Relaxed surfaces of Th2Sc2SiSnC (C2/m)

Miller indices refer to the conventional cell with roughly a = 16.4 Å, b = 4.4 Å, c = 8.9 Å, beta = 105.8°. A slab's termination, or an adsorbate's site, needn't be the most stable one. Unless it was free, the lattice is the bulk crystal's, which may come from another functional.

A (100) slab (2 C, 4 Sc, 2 Si, 2 Sn and 4 Th atoms), relaxed in RPBE:
14
Lattice="4.5089 0 0 0 9.0525 0 0 0 20.9539" pbc="T T F"
Th 0 0.208 8.028
Th 0 4.316 8.029
Sn 2.254 6.789 8.161
Si 2.254 2.262 8.583
Sc 0 6.789 10.364
C 0 0 10.477
Sc 2.254 0 10.477
C 0 4.526 10.477
Sc 2.254 4.526 10.477
Sc 0 2.263 10.59
Si 2.254 6.791 12.371
Sn 2.254 2.264 12.793
Th 0 4.736 12.925
Th 0 8.845 12.926

A (100) slab with N added as an adsorbate (4 C, 1 N, 8 Sc, 4 Si, 4 Sn and 8 Th atoms), relaxed in RPBE with the first 20 atoms held:
29
Lattice="9.0178 0 0 0 9.0525 0 0 0 20.9539" pbc="T T F"
Th 0 0.208 6.778
Th 4.509 0.208 6.778
Th 0 4.316 6.779
Th 4.509 4.316 6.779
Sn 2.254 6.789 6.911
Sn 6.763 6.789 6.911
Si 2.254 2.262 7.333
Si 6.763 2.262 7.333
Sc 0 6.789 9.114
Sc 4.509 6.789 9.114
C 0 0 9.227
Sc 2.254 0 9.227
C 4.509 0 9.227
Sc 6.763 0 9.227
C 0 4.526 9.227
Sc 2.254 4.526 9.227
C 4.509 4.526 9.227
Sc 6.763 4.526 9.227
Sc 0 2.263 9.34
Sc 4.509 2.263 9.34
Si 2.144 6.789 10.99
Si 6.874 6.789 10.99
Sn 2.27 2.262 11.534
Sn 6.747 2.264 11.534
Th 0 4.728 11.692
Th 0 8.85 11.691
Th 4.509 4.974 11.995
Th 4.509 8.603 11.995
N 4.509 6.788 13.1

A (100) slab with N added as an adsorbate (4 C, 1 N, 8 Sc, 4 Si, 4 Sn and 8 Th atoms), relaxed in RPBE with the first 20 atoms held:
29
Lattice="9.0178 0 0 0 9.0525 0 0 0 20.9539" pbc="T T F"
Th 0 0.208 6.778
Th 4.509 0.208 6.778
Th 0 4.316 6.779
Th 4.509 4.316 6.779
Sn 2.254 6.789 6.911
Sn 6.763 6.789 6.911
Si 2.254 2.262 7.333
Si 6.763 2.262 7.333
Sc 0 6.789 9.114
Sc 4.509 6.789 9.114
C 0 0 9.227
Sc 2.254 0 9.227
C 4.509 0 9.227
Sc 6.763 0 9.227
C 0 4.526 9.227
Sc 2.254 4.526 9.227
C 4.509 4.526 9.227
Sc 6.763 4.526 9.227
Sc 0 2.263 9.34
Sc 4.509 2.263 9.34
Si 6.721 6.789 11.066
Si 2.302 6.789 11.167
Sn 2.258 2.263 11.524
Sn 6.801 2.263 11.554
Th 4.544 4.708 11.688
Th 4.544 8.87 11.688
Th 0.065 4.86 11.81
Th 0.065 8.718 11.81
N 0.972 6.789 12.534

A (100) slab (4 C, 8 Sc, 4 Si, 4 Sn and 8 Th atoms), relaxed in RPBE with the first 20 atoms held:
28
Lattice="9.0178 0 0 0 9.0525 0 0 0 20.9539" pbc="T T F"
Th 0 0.208 6.778
Th 4.509 0.208 6.778
Th 0 4.316 6.779
Th 4.509 4.316 6.779
Sn 2.254 6.789 6.911
Sn 6.763 6.789 6.911
Si 2.254 2.262 7.333
Si 6.763 2.262 7.333
Sc 0 6.789 9.114
Sc 4.509 6.789 9.114
C 0 0 9.227
Sc 2.254 0 9.227
C 4.509 0 9.227
Sc 6.763 0 9.227
C 0 4.526 9.227
Sc 2.254 4.526 9.227
C 4.509 4.526 9.227
Sc 6.763 4.526 9.227
Sc 0 2.263 9.34
Sc 4.509 2.263 9.34
Si 2.255 6.789 11.123
Si 6.763 6.789 11.123
Sn 2.254 2.262 11.542
Sn 6.764 2.264 11.542
Th 0 4.729 11.677
Th 4.509 4.728 11.677
Th 0 8.849 11.677
Th 4.509 8.849 11.677
